Relaxed structures from a DFT study of CO on P's site in free-standing monolayer phosphorene

They can include metastable forms and reference structures, such as a clean host or a free molecule. Learned potentials proposed many of the starting structures, and made any amorphous part.

A slab (COP143, charge +1), relaxed in HSE06:
145
Lattice="19.7035 0 0 0 27.4992 0 0 0 18" pbc="T T F"
P 1.646 2.798 7.438
P 1.643 21.033 7.532
P 4.93 21.037 7.537
P 8.211 21.039 7.54
P 11.488 21.035 7.537
P 14.773 21.033 7.53
P 18.065 21.031 7.526
P 0.002 22.497 7.517
P 3.283 22.5 7.521
P 6.57 22.51 7.534
P 9.851 22.512 7.534
P 13.131 22.504 7.522
P 16.422 22.491 7.509
P 1.624 25.644 7.507
P 4.946 25.609 7.514
P 11.49 25.649 7.546
P 14.758 25.602 7.48
P 18.08 25.659 7.464
P 3.296 27.078 7.504
P 13.144 27.106 7.545
P 16.396 27.075 7.46
P 4.905 2.713 7.608
P 8.209 2.692 7.639
P 11.508 2.698 7.641
P 14.805 2.725 7.621
P 18.063 2.793 7.578
P 6.568 4.164 7.645
P 19.698 4.223 7.626
P 4.929 7.262 7.626
P 8.208 7.26 7.629
P 11.489 7.259 7.632
P 14.771 7.269 7.635
P 18.05 7.28 7.629
P 0.008 8.718 7.584
P 3.283 8.725 7.602
P 6.57 8.733 7.606
P 9.849 8.73 7.61
P 13.126 8.733 7.602
P 16.408 8.74 7.582
P 1.644 11.867 7.562
P 4.928 11.862 7.567
P 8.209 11.862 7.571
P 11.489 11.864 7.568
P 14.771 11.868 7.562
P 18.06 11.871 7.559
P 0.002 13.331 7.553
P 3.287 13.333 7.558
P 6.568 13.333 7.562
P 9.848 13.336 7.562
P 13.129 13.337 7.559
P 16.415 13.334 7.554
P 1.642 16.459 7.561
P 4.927 16.456 7.559
P 8.208 16.456 7.559
P 11.492 16.457 7.559
P 14.775 16.457 7.559
P 18.061 16.461 7.561
P 0.001 17.923 7.563
P 3.285 17.924 7.559
P 6.567 17.927 7.557
P 9.85 17.927 7.557
P 13.134 17.927 7.558
P 16.417 17.922 7.56
P 8.213 25.65 7.554
P 0.002 27.106 7.619
P 6.563 27.11 7.564
P 9.853 27.123 7.585
P 3.301 4.22 7.652
P 9.856 4.159 7.65
P 13.143 4.175 7.656
P 16.421 4.215 7.664
P 1.648 7.255 7.656
C 19.692 0.701 9.013
P 1.459 1.665 9.377
P 16.494 0.324 9.538
P 3.232 0.324 9.593
P 13.192 0.377 9.648
P 18.279 1.639 9.568
P 1.641 11.049 9.645
P 18.062 11.05 9.641
P 14.773 11.059 9.646
P 0 14.162 9.629
P 3.286 14.161 9.634
P 6.568 14.162 9.638
P 9.85 14.164 9.638
P 13.132 14.163 9.635
P 16.417 14.162 9.63
P 1.642 15.626 9.638
P 4.926 15.632 9.637
P 8.208 15.634 9.637
P 11.492 15.635 9.638
P 14.776 15.63 9.636
P 18.06 15.624 9.637
P -0.001 18.765 9.637
P 3.285 18.76 9.634
P 6.568 18.759 9.632
P 9.851 18.756 9.632
P 13.135 18.761 9.632
P 16.417 18.763 9.633
P 1.644 20.227 9.615
P 4.926 20.23 9.62
P 8.21 20.228 9.623
P 11.491 20.229 9.621
P 14.777 20.231 9.615
P 18.059 20.227 9.61
P 3.274 23.341 9.596
P 6.566 23.334 9.612
P 9.855 23.336 9.613
P 13.141 23.332 9.597
P 16.437 23.356 9.576
P 19.697 23.354 9.59
P 1.637 24.812 9.593
P 4.922 24.803 9.595
P 8.209 24.805 9.623
P 11.5 24.804 9.615
P 14.782 24.803 9.567
P 18.068 24.825 9.56
P 6.526 0.388 9.661
P 9.858 0.384 9.685
P 11.529 1.846 9.704
P 14.871 1.836 9.671
P 4.854 1.854 9.671
P 8.193 1.852 9.707
P 6.56 4.986 9.724
P 9.851 4.983 9.727
P 13.14 4.996 9.735
P 16.424 5.039 9.743
P 19.685 5.009 9.747
P 1.638 6.457 9.747
P 4.926 6.468 9.713
P 8.206 6.453 9.715
P 11.49 6.459 9.72
P 14.767 6.487 9.729
P 18.07 6.494 9.713
P -0.001 9.589 9.65
P 3.285 9.587 9.667
P 6.567 9.585 9.673
P 9.85 9.586 9.674
P 13.132 9.59 9.667
P 16.415 9.594 9.651
P 4.926 11.055 9.652
P 8.208 11.056 9.656
P 11.49 11.059 9.653
P 3.287 4.99 9.757
O 1.362 2.546 10.562

A slab (COP143, charge +1), relaxed in rev-vdW-DF2:
145
Lattice="19.8523 0 0 0 27.2467 0 0 0 18" pbc="T T F"
P 1.662 2.773 7.427
P 16.534 26.839 7.446
P 4.985 25.349 7.49
P 14.877 25.346 7.469
P 1.621 25.391 7.479
P 8.278 25.391 7.536
P 11.581 25.39 7.529
P 18.234 25.399 7.463
P 3.317 26.839 7.484
P 0.001 26.917 7.539
P 6.615 26.877 7.542
P 13.247 26.872 7.523
P 4.941 2.684 7.621
P 11.593 2.67 7.648
P 14.918 2.697 7.62
P 18.196 2.753 7.572
P 1.655 20.802 7.614
P 4.964 20.807 7.617
P 8.275 20.803 7.62
P 11.579 20.801 7.618
P 14.893 20.806 7.616
P 18.202 20.799 7.612
P 0.001 22.289 7.561
P 3.307 22.295 7.565
P 6.621 22.298 7.574
P 9.928 22.3 7.575
P 13.234 22.293 7.568
P 16.552 22.29 7.558
P 9.931 26.89 7.563
P 8.272 2.664 7.651
P 3.323 4.212 7.696
P 6.616 4.157 7.688
P 9.93 4.157 7.686
P 13.243 4.168 7.687
P 16.546 4.211 7.678
P 19.845 4.21 7.671
P 4.965 7.177 7.725
P 8.269 7.179 7.722
P 11.575 7.18 7.72
P 14.883 7.189 7.722
P 18.187 7.198 7.709
P 0.012 8.657 7.688
P 3.304 8.658 7.712
P 6.616 8.674 7.715
P 9.921 8.674 7.716
P 13.226 8.675 7.705
P 16.533 8.684 7.68
P 1.657 11.739 7.688
P 4.964 11.734 7.694
P 8.271 11.736 7.696
P 11.576 11.739 7.692
P 14.883 11.742 7.686
P 18.198 11.742 7.683
P 0.002 13.227 7.684
P 3.311 13.228 7.69
P 6.616 13.229 7.695
P 9.923 13.234 7.694
P 13.229 13.235 7.69
P 16.541 13.229 7.683
P 1.655 16.283 7.696
P 4.964 16.28 7.694
P 8.27 16.28 7.695
P 11.581 16.283 7.695
P 14.888 16.282 7.694
P 18.199 16.285 7.696
P 0.001 17.77 7.687
P 3.31 17.771 7.684
P 6.617 17.774 7.683
P 9.925 17.773 7.684
P 13.236 17.774 7.685
P 16.543 17.77 7.687
P 1.658 7.163 7.754
C 19.848 0.671 9.046
P 1.468 1.63 9.395
P 3.259 0.275 9.621
P 16.631 0.292 9.566
P 18.433 1.636 9.604
P 1.64 24.642 9.621
P 4.96 24.621 9.628
P 14.898 24.621 9.612
P 18.216 24.652 9.612
P 9.937 0.346 9.713
P 13.297 0.347 9.673
P 6.579 0.352 9.689
P 4.887 1.834 9.72
P 11.618 1.833 9.748
P 14.992 1.825 9.712
P 3.291 23.148 9.668
P 6.615 23.126 9.682
P 9.931 23.127 9.685
P 13.246 23.127 9.673
P 19.85 23.147 9.665
P 16.569 23.158 9.661
P 8.272 24.617 9.664
P 11.589 24.617 9.657
P 8.259 1.837 9.754
P 6.609 4.894 9.829
P 9.927 4.894 9.826
P 13.242 4.905 9.829
P 16.554 4.938 9.824
P 4.958 6.395 9.846
P 8.268 6.387 9.844
P 11.579 6.393 9.843
P 14.886 6.413 9.848
P 18.205 6.426 9.827
P -0.002 9.466 9.813
P 3.308 9.466 9.833
P 6.617 9.467 9.837
P 9.924 9.469 9.837
P 13.232 9.472 9.827
P 16.54 9.473 9.808
P 1.652 10.953 9.816
P 4.961 10.959 9.823
P 8.269 10.964 9.825
P 11.578 10.966 9.821
P 14.887 10.964 9.813
P 18.199 10.953 9.809
P 0 14.008 9.81
P 3.31 14.009 9.816
P 6.617 14.009 9.821
P 9.925 14.012 9.82
P 13.232 14.01 9.816
P 16.543 14.008 9.81
P 1.654 15.497 9.824
P 4.962 15.503 9.824
P 8.27 15.506 9.824
P 11.58 15.507 9.824
P 14.889 15.5 9.823
P 18.198 15.496 9.824
P 0.001 18.591 9.801
P 3.31 18.588 9.798
P 6.617 18.587 9.797
P 9.926 18.582 9.798
P 13.237 18.589 9.799
P 16.544 18.589 9.8
P 1.657 20.08 9.758
P 4.963 20.083 9.761
P 8.274 20.08 9.765
P 11.579 20.08 9.764
P 14.892 20.083 9.76
P 18.198 20.078 9.757
P 3.307 4.886 9.868
P 19.827 4.902 9.856
P 1.644 6.378 9.883
O 1.403 2.559 10.573

A slab (COP143, net moment 1 μB), relaxed in rev-vdW-DF2:
145
Lattice="19.8523 0 0 0 27.2467 0 0 0 18" pbc="T T F"
P 1.664 2.752 7.425
P 18.195 2.728 7.539
P 4.98 25.335 7.528
P 14.881 25.333 7.51
P 1.611 25.382 7.532
P 18.24 25.385 7.523
P 3.312 26.825 7.51
P 16.54 26.826 7.474
P 13.252 26.86 7.541
P 4.938 2.675 7.597
P 8.269 2.656 7.62
P 11.591 2.659 7.613
P 14.92 2.682 7.588
P 6.613 4.148 7.646
P 9.929 4.147 7.638
P 13.245 4.154 7.634
P 16.546 4.202 7.62
P 19.846 4.196 7.636
P 1.654 20.814 7.626
P 4.959 20.819 7.625
P 8.273 20.812 7.616
P 11.58 20.81 7.612
P 14.897 20.818 7.616
P 18.203 20.811 7.622
P 0.001 22.305 7.595
P 3.303 22.311 7.599
P 6.619 22.307 7.594
P 9.927 22.307 7.587
P 13.235 22.304 7.583
P 16.555 22.307 7.587
P 8.275 25.38 7.565
P 11.583 25.38 7.558
P 6.609 26.863 7.559
P 9.929 26.876 7.576
P 19.85 26.919 7.565
P 3.323 4.207 7.657
P 1.656 7.178 7.711
P 4.962 7.194 7.683
P 8.266 7.194 7.677
P 11.577 7.195 7.671
P 14.887 7.205 7.669
P 18.192 7.215 7.659
P 0.013 8.681 7.679
P 3.301 8.677 7.699
P 6.614 8.69 7.692
P 9.921 8.686 7.685
P 13.228 8.692 7.676
P 16.536 8.705 7.661
P 1.656 11.737 7.694
P 4.961 11.734 7.695
P 8.27 11.738 7.69
P 11.577 11.741 7.683
P 14.886 11.742 7.682
P 18.199 11.74 7.687
P 0.003 13.228 7.692
P 3.309 13.229 7.697
P 6.614 13.229 7.693
P 9.922 13.234 7.686
P 13.231 13.235 7.683
P 16.544 13.231 7.685
P 1.654 16.278 7.686
P 4.961 16.277 7.681
P 8.268 16.278 7.674
P 11.581 16.279 7.672
P 14.891 16.278 7.674
P 18.2 16.279 7.683
P 0.002 17.769 7.674
P 3.308 17.77 7.673
P 6.614 17.771 7.664
P 9.924 17.77 7.659
P 13.237 17.771 7.658
P 16.545 17.769 7.666
C 19.846 0.689 9.062
P 1.469 1.644 9.398
P 3.262 0.291 9.636
P 16.63 0.309 9.586
P 18.422 1.675 9.58
P 6.578 0.369 9.695
P 9.937 0.364 9.712
P 13.296 0.367 9.677
P 14.99 1.845 9.688
P 4.888 1.851 9.702
P 8.259 1.853 9.731
P 11.616 1.851 9.723
P 11.58 20.069 9.75
P 3.293 23.139 9.707
P 6.617 23.116 9.706
P 9.931 23.117 9.7
P 13.243 23.116 9.693
P 16.562 23.143 9.696
P 19.85 23.136 9.703
P 1.639 24.637 9.671
P 4.963 24.613 9.667
P 8.273 24.609 9.692
P 11.588 24.609 9.685
P 14.894 24.614 9.654
P 18.212 24.642 9.667
P 3.306 4.887 9.823
P 6.608 4.898 9.781
P 9.928 4.897 9.772
P 13.244 4.905 9.769
P 16.555 4.93 9.763
P 19.824 4.897 9.813
P 1.641 6.379 9.836
P 4.956 6.397 9.798
P 8.268 6.388 9.792
P 11.582 6.392 9.787
P 14.89 6.409 9.788
P 18.203 6.424 9.77
P 3.308 9.459 9.825
P 6.618 9.461 9.819
P 9.925 9.463 9.811
P 13.231 9.465 9.803
P 16.539 9.464 9.795
P 19.849 9.459 9.81
P 1.652 10.95 9.819
P 4.962 10.954 9.82
P 8.272 10.958 9.815
P 11.578 10.959 9.807
P 14.886 10.958 9.805
P 18.196 10.951 9.809
P -0.001 14.014 9.815
P 3.31 14.015 9.82
P 6.618 14.016 9.816
P 9.926 14.019 9.808
P 13.232 14.016 9.806
P 16.541 14.014 9.808
P 1.654 15.506 9.816
P 4.963 15.51 9.812
P 8.271 15.512 9.804
P 11.58 15.514 9.801
P 14.888 15.508 9.804
P 18.196 15.505 9.812
P 0 18.579 9.789
P 3.31 18.578 9.788
P 6.618 18.578 9.779
P 9.927 18.573 9.774
P 13.237 18.578 9.773
P 16.542 18.577 9.781
P 1.656 20.07 9.763
P 4.963 20.073 9.761
P 8.274 20.069 9.753
P 14.891 20.073 9.753
P 18.196 20.069 9.759
O 1.414 2.578 10.575

A slab (COP143, charge -1), relaxed in rev-vdW-DF2:
145
Lattice="19.8523 0 0 0 27.2467 0 0 0 18" pbc="T T F"
P 1.669 2.75 7.433
P 18.184 2.721 7.5
P 3.305 26.811 7.541
P 16.553 26.811 7.526
P 4.936 2.678 7.604
P 8.27 2.655 7.64
P 11.587 2.656 7.633
P 14.919 2.684 7.589
P 13.241 4.149 7.64
P 3.327 4.215 7.649
P 16.538 4.212 7.593
P 19.844 4.191 7.64
P 18.195 7.222 7.637
P -0.001 22.317 7.634
P 3.302 22.319 7.642
P 6.622 22.306 7.643
P 9.928 22.306 7.643
P 13.234 22.307 7.645
P 16.554 22.319 7.643
P 4.975 25.326 7.573
P 14.889 25.325 7.578
P 1.591 25.384 7.583
P 8.275 25.373 7.617
P 11.587 25.371 7.617
P 18.257 25.377 7.597
P 13.258 26.847 7.587
P 6.607 26.852 7.593
P 9.932 26.864 7.62
P 19.845 26.952 7.563
P 6.613 4.145 7.657
P 9.927 4.145 7.653
P 1.651 7.182 7.696
P 4.962 7.204 7.69
P 8.266 7.205 7.693
P 11.577 7.207 7.686
P 14.887 7.216 7.67
P 0.013 8.694 7.705
P 3.298 8.682 7.721
P 6.613 8.699 7.717
P 9.921 8.695 7.712
P 13.229 8.702 7.704
P 16.537 8.714 7.686
P 1.654 11.733 7.716
P 4.96 11.734 7.724
P 8.27 11.741 7.726
P 11.577 11.744 7.722
P 14.886 11.741 7.714
P 18.199 11.736 7.71
P 0.002 13.227 7.723
P 3.307 13.227 7.728
P 6.612 13.229 7.729
P 9.923 13.235 7.727
P 13.233 13.235 7.723
P 16.545 13.23 7.72
P 1.654 16.276 7.706
P 4.961 16.276 7.71
P 8.269 16.277 7.712
P 11.581 16.277 7.712
P 14.891 16.277 7.708
P 18.198 16.276 7.705
P 0 17.769 7.692
P 3.308 17.769 7.695
P 6.615 17.77 7.698
P 9.925 17.768 7.701
P 13.237 17.77 7.697
P 16.545 17.77 7.694
P 1.652 20.822 7.662
P 4.957 20.825 7.667
P 8.275 20.811 7.668
P 11.582 20.812 7.669
P 14.898 20.825 7.669
P 18.201 20.82 7.665
C 19.846 0.705 9.084
P 1.451 1.653 9.4
P 18.426 1.72 9.538
P 16.646 0.337 9.624
P 3.253 0.304 9.655
P 6.569 0.384 9.719
P 9.936 0.374 9.747
P 13.304 0.387 9.709
P 4.878 1.859 9.709
P 11.615 1.86 9.745
P 14.998 1.862 9.695
P 16.561 4.917 9.743
P 18.204 6.417 9.747
P 0.001 23.131 9.745
P 3.29 23.141 9.749
P 1.636 24.644 9.719
P 4.961 24.612 9.713
P 8.27 24.606 9.744
P 11.588 24.606 9.745
P 14.897 24.612 9.722
P 18.214 24.64 9.736
P 8.256 1.858 9.752
P 3.301 4.88 9.815
P 6.604 4.903 9.788
P 9.927 4.902 9.783
P 13.247 4.906 9.771
P 19.82 4.877 9.817
P 1.634 6.371 9.819
P 4.948 6.395 9.8
P 8.266 6.389 9.802
P 11.585 6.392 9.796
P 14.899 6.402 9.783
P 19.849 9.45 9.843
P 6.616 9.46 9.846
P 9.925 9.462 9.841
P 13.233 9.462 9.834
P 16.543 9.454 9.826
P 1.649 10.946 9.841
P 4.956 10.948 9.846
P 18.198 10.947 9.833
P 8.27 10.956 9.848
P 11.579 10.956 9.843
P 14.891 10.952 9.834
P -0.001 14.014 9.847
P 9.925 14.02 9.848
P 13.235 14.016 9.846
P 16.545 14.013 9.844
P 1.652 15.509 9.837
P 4.959 15.51 9.84
P 8.268 15.511 9.841
P 11.582 15.512 9.841
P 14.891 15.508 9.837
P 18.198 15.508 9.835
P 0.001 18.572 9.809
P 3.306 18.572 9.811
P 6.614 18.571 9.813
P 9.926 18.565 9.817
P 13.24 18.57 9.813
P 16.546 18.57 9.811
P 1.653 20.068 9.796
P 4.959 20.066 9.799
P 8.272 20.06 9.801
P 11.581 20.059 9.802
P 14.894 20.066 9.801
P 18.199 20.066 9.799
P 6.613 23.115 9.753
P 9.929 23.117 9.755
P 13.245 23.115 9.755
P 16.563 23.135 9.754
P 3.303 9.451 9.851
P 3.306 14.015 9.851
P 6.614 14.016 9.851
O 1.432 2.607 10.567
